Relaxed surfaces of TlMg (R-3m)

Miller indices refer to the conventional cell with roughly a = 3.4 Å, c = 145.2 Å. A slab's termination, or an adsorbate's site, needn't be the most stable one. Unless it was free, the lattice is the bulk crystal's, which may come from another functional.

A (0001) slab with H added as an adsorbate (HMg30Tl30), relaxed in RPBE with the first 54 atoms held:
61
Lattice="0 6.0774 0 -5.2632 3.0387 0 0 0 62.2727" pbc="T T F"
Tl 0 0 6.013
Tl -1.754 3.039 6.013
Tl -3.509 6.077 6.013
Mg -1.754 1.013 8.683
Mg -3.509 4.052 8.683
Mg 0 4.052 8.683
Tl -3.509 2.026 11.173
Tl 0 2.026 11.173
Tl -1.754 5.064 11.173
Mg 0 0 13.69
Mg -1.754 3.039 13.69
Mg -3.509 6.077 13.69
Tl -1.754 1.013 16.158
Tl -3.509 4.052 16.158
Tl 0 4.052 16.158
Mg -3.509 2.026 18.641
Mg 0 2.026 18.641
Mg -1.754 5.064 18.641
Tl 0 0 21.13
Tl -1.754 3.039 21.13
Tl -3.509 6.077 21.13
Mg -1.754 1.013 23.623
Mg -3.509 4.052 23.623
Mg 0 4.052 23.623
Tl -3.509 2.026 26.121
Tl 0 2.026 26.121
Tl -1.754 5.064 26.121
Mg 0 0 28.643
Mg -1.754 3.039 28.643
Mg -3.509 6.077 28.643
Mg -1.754 1.013 31.13
Mg -3.509 4.052 31.13
Mg 0 4.052 31.13
Tl -3.509 2.026 33.652
Tl 0 2.026 33.652
Tl -1.754 5.064 33.652
Mg 0 0 36.149
Mg -1.754 3.039 36.149
Mg -3.509 6.077 36.149
Tl -1.754 1.013 38.643
Tl -3.509 4.052 38.643
Tl 0 4.052 38.643
Mg -3.509 2.026 41.132
Mg 0 2.026 41.132
Mg -1.754 5.064 41.132
Tl 0 0 43.614
Tl -1.754 3.039 43.614
Tl -3.509 6.077 43.614
Mg -1.754 1.013 46.083
Mg -3.509 4.052 46.083
Mg 0 4.052 46.083
Tl -3.509 2.026 48.6
Tl 0 2.026 48.6
Tl -1.754 5.064 48.6
Mg 0 0 51.093
Mg -1.754 3.039 51.221
Mg -3.509 6.077 51.221
H 0 0 52.979
Tl -1.827 1.055 54.025
Tl 0 3.968 54.025
Tl -3.436 4.094 54.025

A (0001) slab with H added as an adsorbate (HMg30Tl30), relaxed in RPBE with the first 54 atoms held:
61
Lattice="0 6.0774 0 -5.2632 3.0387 0 0 0 62.2727" pbc="T T F"
Tl 0 0 6.013
Tl -1.754 3.039 6.013
Tl -3.509 6.077 6.013
Mg -1.754 1.013 8.683
Mg -3.509 4.052 8.683
Mg 0 4.052 8.683
Tl -3.509 2.026 11.173
Tl 0 2.026 11.173
Tl -1.754 5.064 11.173
Mg 0 0 13.69
Mg -1.754 3.039 13.69
Mg -3.509 6.077 13.69
Tl -1.754 1.013 16.158
Tl -3.509 4.052 16.158
Tl 0 4.052 16.158
Mg -3.509 2.026 18.641
Mg 0 2.026 18.641
Mg -1.754 5.064 18.641
Tl 0 0 21.13
Tl -1.754 3.039 21.13
Tl -3.509 6.077 21.13
Mg -1.754 1.013 23.623
Mg -3.509 4.052 23.623
Mg 0 4.052 23.623
Tl -3.509 2.026 26.121
Tl 0 2.026 26.121
Tl -1.754 5.064 26.121
Mg 0 0 28.643
Mg -1.754 3.039 28.643
Mg -3.509 6.077 28.643
Mg -1.754 1.013 31.13
Mg -3.509 4.052 31.13
Mg 0 4.052 31.13
Tl -3.509 2.026 33.652
Tl 0 2.026 33.652
Tl -1.754 5.064 33.652
Mg 0 0 36.149
Mg -1.754 3.039 36.149
Mg -3.509 6.077 36.149
Tl -1.754 1.013 38.643
Tl -3.509 4.052 38.643
Tl 0 4.052 38.643
Mg -3.509 2.026 41.132
Mg 0 2.026 41.132
Mg -1.754 5.064 41.132
Tl 0 0 43.614
Tl -1.754 3.039 43.614
Tl -3.509 6.077 43.614
Mg -1.754 1.013 46.083
Mg -3.509 4.052 46.083
Mg 0 4.052 46.083
Tl -3.509 2.026 48.6
Tl 0 2.026 48.6
Tl -1.754 5.064 48.6
Mg -5.236 3.024 51.19
Mg -1.781 3.023 51.191
Mg -3.508 6.108 51.19
Tl -1.701 0.984 53.873
Tl -0.051 4.022 53.866
Tl -3.507 4.112 53.873
H -3.516 8.099 54.702

A (0001) slab with H added as an adsorbate (HMg30Tl30), relaxed in RPBE with the first 54 atoms held:
61
Lattice="0 6.0774 0 -5.2632 3.0387 0 0 0 62.2727" pbc="T T F"
Tl 0 0 6.013
Tl -1.754 3.039 6.013
Tl -3.509 6.077 6.013
Mg -1.754 1.013 8.683
Mg -3.509 4.052 8.683
Mg 0 4.052 8.683
Tl -3.509 2.026 11.173
Tl 0 2.026 11.173
Tl -1.754 5.064 11.173
Mg 0 0 13.69
Mg -1.754 3.039 13.69
Mg -3.509 6.077 13.69
Tl -1.754 1.013 16.158
Tl -3.509 4.052 16.158
Tl 0 4.052 16.158
Mg -3.509 2.026 18.641
Mg 0 2.026 18.641
Mg -1.754 5.064 18.641
Tl 0 0 21.13
Tl -1.754 3.039 21.13
Tl -3.509 6.077 21.13
Mg -1.754 1.013 23.623
Mg -3.509 4.052 23.623
Mg 0 4.052 23.623
Tl -3.509 2.026 26.121
Tl 0 2.026 26.121
Tl -1.754 5.064 26.121
Mg 0 0 28.643
Mg -1.754 3.039 28.643
Mg -3.509 6.077 28.643
Mg -1.754 1.013 31.13
Mg -3.509 4.052 31.13
Mg 0 4.052 31.13
Tl -3.509 2.026 33.652
Tl 0 2.026 33.652
Tl -1.754 5.064 33.652
Mg 0 0 36.149
Mg -1.754 3.039 36.149
Mg -3.509 6.077 36.149
Tl -1.754 1.013 38.643
Tl -3.509 4.052 38.643
Tl 0 4.052 38.643
Mg -3.509 2.026 41.132
Mg 0 2.026 41.132
Mg -1.754 5.064 41.132
Tl 0 0 43.614
Tl -1.754 3.039 43.614
Tl -3.509 6.077 43.614
Mg -1.754 1.013 46.083
Mg -3.509 4.052 46.083
Mg 0 4.052 46.083
Tl -3.509 2.026 48.6
Tl 0 2.026 48.6
Tl -1.754 5.064 48.6
Mg -5.255 3.034 51.191
Mg -1.744 2.97 51.189
Mg -3.444 6.102 51.189
Tl -3.361 4.12 53.74
Tl -5.249 6.928 53.74
Tl -1.667 0.963 54.114
H -4.487 2.591 54.629

A (0001) slab with H added as an adsorbate (HMg30Tl30), relaxed in RPBE with the first 54 atoms held:
61
Lattice="0 6.0774 0 -5.2632 3.0387 0 0 0 62.2727" pbc="T T F"
Tl 0 0 6.013
Tl -1.754 3.039 6.013
Tl -3.509 6.077 6.013
Mg -1.754 1.013 8.683
Mg -3.509 4.052 8.683
Mg 0 4.052 8.683
Tl -3.509 2.026 11.173
Tl 0 2.026 11.173
Tl -1.754 5.064 11.173
Mg 0 0 13.69
Mg -1.754 3.039 13.69
Mg -3.509 6.077 13.69
Tl -1.754 1.013 16.158
Tl -3.509 4.052 16.158
Tl 0 4.052 16.158
Mg -3.509 2.026 18.641
Mg 0 2.026 18.641
Mg -1.754 5.064 18.641
Tl 0 0 21.13
Tl -1.754 3.039 21.13
Tl -3.509 6.077 21.13
Mg -1.754 1.013 23.623
Mg -3.509 4.052 23.623
Mg 0 4.052 23.623
Tl -3.509 2.026 26.121
Tl 0 2.026 26.121
Tl -1.754 5.064 26.121
Mg 0 0 28.643
Mg -1.754 3.039 28.643
Mg -3.509 6.077 28.643
Mg -1.754 1.013 31.13
Mg -3.509 4.052 31.13
Mg 0 4.052 31.13
Tl -3.509 2.026 33.652
Tl 0 2.026 33.652
Tl -1.754 5.064 33.652
Mg 0 0 36.149
Mg -1.754 3.039 36.149
Mg -3.509 6.077 36.149
Tl -1.754 1.013 38.643
Tl -3.509 4.052 38.643
Tl 0 4.052 38.643
Mg -3.509 2.026 41.132
Mg 0 2.026 41.132
Mg -1.754 5.064 41.132
Tl 0 0 43.614
Tl -1.754 3.039 43.614
Tl -3.509 6.077 43.614
Mg -1.754 1.013 46.083
Mg -3.509 4.052 46.083
Mg 0 4.052 46.083
Tl -3.509 2.026 48.6
Tl 0 2.026 48.6
Tl -1.754 5.064 48.6
Mg -0.009 0.005 51.266
Mg -1.746 3.044 51.266
Mg -3.509 6.067 51.266
H -3.509 2.026 51.699
Tl -1.713 0.989 53.923
Tl -0.041 4.028 53.923
Tl -3.509 4.099 53.923
